Relaxed crystal structures

LuO(OH) (I4/m), relaxed in r2SCAN:
{"group": "I4/m", "cell": {"a": 11.485, "c": 3.413}, "sites": [["Lu", "8h", 0.3498, 0.1436, 0], ["O", "8h", 0.1611, 0.2139, 0], ["O", "8h", 0.5331, 0.1693, 0], ["H", "8h", 0.094, 0.1643, 0]]}

LuO(OH) (Pnma), relaxed in r2SCAN:
{"group": "Pnma", "cell": {"a": 10.714, "b": 3.47, "c": 10.832}, "sites": [["Lu", "4c", 0.9239, 0.25, 0.1142], ["Lu", "4c", 0.1453, 0.75, 0.2647], ["O", "4c", 0.0489, 0.75, 0.0886], ["O", "4c", 0.0324, 0.25, 0.2915], ["O", "4c", 0.7807, 0.75, 0.0737], ["O", "4c", 0.2839, 0.25, 0.2119], ["H", "4c", 0.7615, 0.75, -0.0136], ["H", "4c", 0.3645, 0.25, 0.169]]}

YO(OH) (I4/m), relaxed in r2SCAN:
{"group": "I4/m", "cell": {"a": 11.72, "c": 3.518}, "sites": [["Y", "8h", 0.3498, 0.1431, 0], ["O", "8h", 0.1607, 0.2151, 0], ["O", "8h", 0.5336, 0.1684, 0], ["H", "8h", 0.0951, 0.1662, 0]]}

Lu6YO9(OH)3 (P-6), relaxed in r2SCAN:
{"group": "P-6", "cell": {"a": 9.51, "c": 3.443}, "sites": [["Y", "1b", 0, 0, 0.5], ["Lu", "3k", 0.3186, 0.3922, 0.5], ["Lu", "3j", -0.0196, 0.3118, 0], ["O", "3j", 0.1361, 0.2157, 0], ["O", "3k", 0.1397, 0.4741, 0.5], ["O", "3k", 0.8501, 0.1646, 0.5], ["O", "3j", 0.9322, 0.5154, 0], ["H", "3j", 0.83, 0.512, 0]]}

LuO(OH) (Pnma), relaxed in r2SCAN:
{"group": "Pbnm", "cell": {"a": 4.969, "b": 10.719, "c": 3.414}, "sites": [["Lu", "4c", 0.091, 0.8549, 0.25], ["O", "4c", 0.6628, 0.1916, 0.25], ["O", "4c", 0.1798, 0.064, 0.25], ["H", "4c", 0.3663, 0.095, 0.25]]}

LuO(OH) (Amm2), relaxed in r2SCAN:
{"group": "Amm2", "cell": {"a": 4.307, "b": 4.518, "c": 4.56}, "sites": [["Lu", "2a", 0, 0, 0], ["O", "2a", 0, 0, 0.4767], ["O", "2b", 0.5, 0, 0.8895], ["H", "2b", 0.5, 0, 0.6771]]}
